Relaxed structures: P-3m1 Sc2C(0001) on P6322 BaAl2O4(0001)

7 cells of Sc2C(0001) on 3 of BaAl2O4(0001), with [41-50] along [1-100]; the film is strained by +2.1% and +2.1% in the plane and +0.2% along its normal. The learned potential PET-MAD placed the film on the substrate, for up to three pairs of terminations. DFT then relaxed up to 6 Å on each side of the interface, with the rest of the substrate held and the rest of the film rigid, and the same atoms of each slab alone.

The interface (30 Al, 15 Ba, 21 C, 60 O and 42 Sc atoms), relaxed in r2SCAN+rVV10:
168
Lattice="0 8.9779 0 -7.7751 -4.489 0 0 0 50.4" pbc="T T F"
O -7.767 1.495 7.317
O -2.584 1.495 7.317
O -5.176 5.984 7.317
Ba -5.188 -0.001 7.576
Ba -0.005 -0.001 7.576
Ba -2.596 4.488 7.576
Al -5.183 -2.992 9.046
Al -2.592 1.497 9.046
Al 0 5.986 9.046
O -6.861 -2.911 9.622
O -4.279 -1.579 9.628
O -7.008 0.008 9.631
O -1.825 0.008 9.631
O -4.269 1.578 9.622
O -6.871 2.909 9.628
O -1.687 2.909 9.628
O -4.417 4.497 9.631
O -1.677 6.066 9.622
Al -2.593 -1.496 10.106
Al -5.184 2.993 10.106
Al -0.001 2.993 10.106
Ba -5.184 0.001 11.846
Ba -0.001 0.001 11.846
O -5.183 2.989 11.847
O 0 2.989 11.847
Ba -2.592 4.49 11.846
O -2.591 7.478 11.847
Al -2.592 -1.496 13.587
Al -5.183 2.993 13.587
Al 0 2.993 13.587
O -6.095 -1.579 14.064
O -3.361 0 14.064
O -6.095 1.579 14.064
O -0.911 1.579 14.064
O -3.503 2.91 14.064
O -5.952 4.489 14.064
O -0.769 4.489 14.064
O -3.503 6.068 14.064
O -0.911 7.399 14.064
Al -5.183 -2.993 14.542
Al -2.592 1.496 14.542
Al 0 5.985 14.542
O -5.183 -2.993 16.281
Ba -5.183 0 16.281
Ba 0 0 16.281
O -2.592 1.496 16.281
Ba -2.592 4.489 16.281
O 0 5.985 16.281
Al -5.183 -2.993 18.02
Al -2.592 1.496 18.02
Al 0 5.985 18.02
O -6.864 -2.91 18.498
O -4.272 -1.579 18.498
O -7.006 0 18.498
O -1.823 0 18.498
O -4.272 1.579 18.498
O -6.864 2.91 18.498
O -1.68 2.91 18.498
O -4.415 4.489 18.498
O -1.68 6.068 18.498
Al -2.592 -1.496 18.975
Al -5.183 2.993 18.975
Al 0 2.993 18.975
O -2.592 -1.496 20.715
Ba -5.183 0 20.715
Ba 0 0 20.715
O -5.183 2.993 20.715
O 0 2.993 20.715
Ba -2.592 4.489 20.715
Al -2.592 -1.496 22.454
Al -5.183 2.993 22.454
Al 0 2.993 22.454
O -6.095 -1.579 22.931
O -3.361 0 22.931
O -6.095 1.579 22.931
O -0.911 1.579 22.931
O -3.503 2.91 22.931
O -5.952 4.489 22.931
O -0.769 4.489 22.931
O -3.503 6.068 22.931
O -0.911 7.399 22.931
Al -2.571 1.527 23.398
Al -5.186 5.975 23.429
Al -0.017 5.986 23.479
Ba -0.136 -0.019 25.008
O -2.033 1.939 25.03
Ba -5.458 -0.146 25.094
Ba -2.704 4.462 25.131
O -5.218 5.961 25.199
O -0.126 5.986 25.294
O -4.545 2.123 26.043
O -2.914 -0.332 26.057
Al -2.969 1.399 26.367
Al -5.413 -3.089 26.94
Al -0.238 5.957 27.092
O -7.133 -3.194 27.284
Al -3.031 -1.112 27.621
O -2.201 2.301 27.628
Al -4.996 2.777 27.611
O -0.11 4.266 27.631
O -4.554 4.522 27.601
O -4.75 -1.67 27.707
O -1.807 6.531 27.708
O -6.78 2.493 27.854
Al -0.486 2.528 27.858
Sc -2.713 1.517 29.662
Sc -3.86 4.633 29.749
Sc -7.184 -3.609 29.824
Sc -4.874 -1.03 29.81
Sc -0.456 4.089 29.948
Sc -1.576 7.255 29.859
Sc -6.062 2.114 29.951
C -3.439 6.593 30.931
C -6.702 -1.69 31.019
C -1.192 0.201 31.001
C -2.372 3.442 30.971
C -5.683 4.085 30.967
C -0.129 5.986 31.045
C -4.561 0.829 31.08
Sc -5.274 -2.993 32.194
Sc -3.061 -0.415 32.217
Sc -0.88 2.123 32.211
Sc -4.165 2.763 32.228
Sc -2.021 5.338 32.238
Sc -6.37 0.187 32.295
Sc -7.522 3.457 32.272
Sc -7.236 -3.608 35.415
Sc -5.015 -1.043 35.415
Sc -2.793 1.522 35.415
Sc -6.125 2.164 35.415
Sc -0.572 4.087 35.415
Sc -3.904 4.729 35.415
Sc -1.683 7.294 35.415
C -6.865 -1.684 36.636
C -1.311 0.24 36.636
C -4.643 0.881 36.636
C -2.422 3.446 36.636
C -5.754 4.087 36.636
C -0.2 6.011 36.636
C -3.532 6.653 36.636
Sc -5.384 -2.967 37.855
Sc -3.162 -0.402 37.855
Sc -6.494 0.239 37.855
Sc -0.941 2.163 37.855
Sc -4.273 2.804 37.855
Sc -7.605 3.445 37.855
Sc -2.051 5.369 37.855
Sc -7.229 -3.603 40.837
Sc -5.008 -1.038 40.837
Sc -2.786 1.527 40.837
Sc -6.118 2.168 40.837
Sc -0.565 4.092 40.837
Sc -3.897 4.733 40.837
Sc -1.675 7.298 40.837
C -6.86 -1.681 42.097
C -1.306 0.242 42.097
C -4.638 0.884 42.097
C -2.417 3.449 42.097
C -5.749 4.09 42.097
C -0.195 6.014 42.097
C -3.527 6.655 42.097
Sc -5.377 -2.964 43.221
Sc -3.155 -0.399 43.221
Sc -6.487 0.242 43.221
Sc -0.934 2.166 43.221
Sc -4.266 2.808 43.221
Sc -7.598 3.449 43.221
Sc -2.044 5.373 43.221

The strained slab of P-3m1 Sc2C(0001) alone (21 C and 42 Sc atoms), relaxed in r2SCAN+rVV10:
63
Lattice="0 8.9779 0 -7.7751 -4.489 0 0 0 26.88" pbc="T T F"
Sc -7.163 -3.649 6.773
Sc -4.941 -1.084 6.773
Sc -2.72 1.481 6.773
Sc -6.052 2.122 6.773
Sc -0.498 4.046 6.773
Sc -3.831 4.688 6.773
Sc -1.609 7.253 6.773
C -6.794 -1.73 7.816
C -1.24 0.194 7.816
C -4.572 0.835 7.816
C -2.351 3.4 7.816
C -5.683 4.042 7.816
C -0.129 5.965 7.816
C -3.462 6.607 7.816
Sc -5.316 -3.008 9.145
Sc -3.094 -0.443 9.145
Sc -6.427 0.198 9.145
Sc -0.873 2.122 9.145
Sc -4.205 2.763 9.145
Sc -7.537 3.404 9.145
Sc -1.984 5.328 9.145
Sc -7.174 -3.651 12.243
Sc -4.952 -1.086 12.243
Sc -2.731 1.479 12.243
Sc -6.063 2.121 12.243
Sc -0.509 4.045 12.243
Sc -3.841 4.686 12.243
Sc -1.62 7.251 12.243
C -6.802 -1.727 13.463
C -1.249 0.197 13.463
C -4.581 0.838 13.463
C -2.359 3.403 13.463
C -5.691 4.045 13.463
C -0.138 5.968 13.463
C -3.47 6.61 13.463
Sc -5.321 -3.01 14.683
Sc -3.1 -0.445 14.683
Sc -6.432 0.196 14.683
Sc -0.878 2.12 14.683
Sc -4.21 2.761 14.683
Sc -7.542 3.403 14.683
Sc -1.989 5.327 14.683
Sc -7.167 -3.646 17.665
Sc -4.945 -1.081 17.665
Sc -2.724 1.484 17.665
Sc -6.056 2.125 17.665
Sc -0.502 4.049 17.665
Sc -3.834 4.69 17.665
Sc -1.613 7.255 17.665
C -6.797 -1.724 18.925
C -1.244 0.2 18.925
C -4.576 0.841 18.925
C -2.354 3.406 18.925
C -5.686 4.047 18.925
C -0.133 5.971 18.925
C -3.465 6.612 18.925
Sc -5.314 -3.007 20.049
Sc -3.092 -0.442 20.049
Sc -6.425 0.2 20.049
Sc -0.871 2.123 20.049
Sc -4.203 2.765 20.049
Sc -7.535 3.406 20.049
Sc -1.982 5.33 20.049

The interface (30 Al, 15 Ba, 21 C, 60 O and 42 Sc atoms), relaxed in r2SCAN+rVV10:
168
Lattice="0 8.9779 0 -7.7751 -4.489 0 0 0 50.4" pbc="T T F"
Al -5.19 -2.994 7.345
Al -2.599 1.495 7.345
Al -0.007 5.984 7.345
O -6.856 -2.897 7.555
O -4.275 -1.601 7.575
O -7.033 0.004 7.563
O -1.85 0.004 7.563
O -4.264 1.592 7.555
O -6.867 2.888 7.575
O -1.684 2.888 7.575
O -4.442 4.493 7.563
O -1.673 6.081 7.555
Al -2.597 -1.498 7.995
Al -5.188 2.991 7.995
Al -0.005 2.991 7.995
O -7.771 -1.499 9.745
Ba -5.188 -0.001 9.729
Ba -0.004 -0.001 9.729
O -5.179 2.99 9.745
Ba -2.596 4.488 9.729
O -2.587 7.479 9.745
Al -2.592 -1.496 11.484
Al -5.183 2.993 11.484
Al 0 2.993 11.484
O -6.095 -1.579 11.961
O -3.361 0 11.961
O -6.095 1.579 11.961
O -0.911 1.579 11.961
O -3.503 2.91 11.961
O -5.952 4.489 11.961
O -0.769 4.489 11.961
O -3.503 6.068 11.961
O -0.911 7.399 11.961
Al -5.183 -2.993 12.438
Al -2.592 1.496 12.438
Al 0 5.985 12.438
O -5.183 -2.993 14.178
Ba -5.183 0 14.178
Ba 0 0 14.178
O -2.592 1.496 14.178
Ba -2.592 4.489 14.178
O 0 5.985 14.178
Al -5.183 -2.993 15.917
Al -2.592 1.496 15.917
Al 0 5.985 15.917
O -6.864 -2.91 16.394
O -4.272 -1.579 16.394
O -7.006 0 16.394
O -1.823 0 16.394
O -4.272 1.579 16.394
O -6.864 2.91 16.394
O -1.68 2.91 16.394
O -4.415 4.489 16.394
O -1.68 6.068 16.394
Al -2.592 -1.496 16.872
Al -5.183 2.993 16.872
Al 0 2.993 16.872
O -2.592 -1.496 18.611
Ba -5.183 0 18.611
Ba 0 0 18.611
O -5.183 2.993 18.611
O 0 2.993 18.611
Ba -2.592 4.489 18.611
Al -2.592 -1.496 20.35
Al -5.183 2.993 20.35
Al 0 2.993 20.35
O -6.095 -1.579 20.828
O -3.361 0 20.828
O -6.095 1.579 20.828
O -0.911 1.579 20.828
O -3.503 2.91 20.828
O -5.952 4.489 20.828
O -0.769 4.489 20.828
O -3.503 6.068 20.828
O -0.911 7.399 20.828
Al -5.183 -2.993 21.305
Al -2.592 1.496 21.305
Al 0 5.985 21.305
Ba -5.191 -0.017 23.018
O -2.585 1.497 23.01
Ba -7.762 4.493 23.018
Ba -2.603 4.501 23.02
O -5.183 -2.993 23.06
O 0 5.988 23.086
Al -2.595 1.496 24.726
Al -5.186 -2.993 24.82
Al -0.001 5.986 24.861
O -1.759 0.019 25.142
O -4.294 1.508 25.131
O -1.737 2.958 25.146
O -6.874 -2.819 25.276
O -4.193 -1.619 25.282
O -4.491 4.437 25.28
O -7.112 -0.037 25.383
O -6.782 2.839 25.392
O -1.662 6.174 25.384
Al -2.551 -1.371 25.876
Al -5.094 2.89 25.875
Al -0.134 2.967 25.875
Ba -7.759 -4.438 27.167
Ba -5.158 -0.039 27.165
Ba -2.642 4.487 27.168
O -2.541 -0.929 27.609
O -4.694 2.651 27.601
O -0.521 2.754 27.608
Sc -2.262 -0.537 29.725
Sc -4.525 2.244 29.725
Sc -0.987 2.814 29.728
Sc -7.773 1.516 30.006
Sc -5.604 -1.201 30.075
Sc -6.514 4.74 30.07
Sc -3.434 5.472 30.075
C -4.085 0.215 30.798
C -0.728 0.867 30.803
C -2.971 3.446 30.802
C -7.421 -0.431 31.057
C -6.271 2.784 31.068
C -1.862 6.662 31.061
C -5.188 -2.983 31.3
Sc -2.594 1.508 32.081
Sc -5.889 0.857 32.282
Sc -1.509 4.692 32.278
Sc -0.378 7.963 32.28
Sc -7.12 -2.352 32.375
Sc -3.671 -1.617 32.384
Sc -4.76 3.998 32.384
Sc -5.196 -2.959 35.253
Sc -7.418 -0.394 35.253
Sc -4.085 0.247 35.253
Sc -0.753 0.889 35.253
Sc -6.307 2.812 35.253
Sc -2.975 3.454 35.253
Sc -1.864 6.66 35.253
C -7.048 -2.319 36.473
C -3.716 -1.677 36.473
C -5.937 0.888 36.473
C -2.605 1.529 36.473
C -4.827 4.094 36.473
C -1.494 4.735 36.473
C -0.384 7.942 36.473
Sc -5.567 -1.037 37.692
Sc -2.234 -0.395 37.692
Sc -4.456 2.17 37.692
Sc -1.124 2.811 37.692
Sc -6.677 4.735 37.692
Sc -3.345 5.376 37.692
Sc -0.013 6.017 37.692
Sc -5.204 -2.963 40.674
Sc -7.425 -0.398 40.674
Sc -4.093 0.244 40.674
Sc -0.761 0.885 40.674
Sc -6.314 2.809 40.674
Sc -2.982 3.45 40.674
Sc -1.871 6.656 40.674
C -7.053 -2.322 41.934
C -3.721 -1.681 41.934
C -5.942 0.885 41.934
C -2.61 1.526 41.934
C -4.832 4.091 41.934
C -1.499 4.732 41.934
C -0.388 7.939 41.934
Sc -5.573 -1.041 43.059
Sc -2.241 -0.4 43.059
Sc -4.462 2.165 43.059
Sc -1.13 2.806 43.059
Sc -6.684 4.73 43.059
Sc -3.351 5.372 43.059
Sc -0.019 6.013 43.059
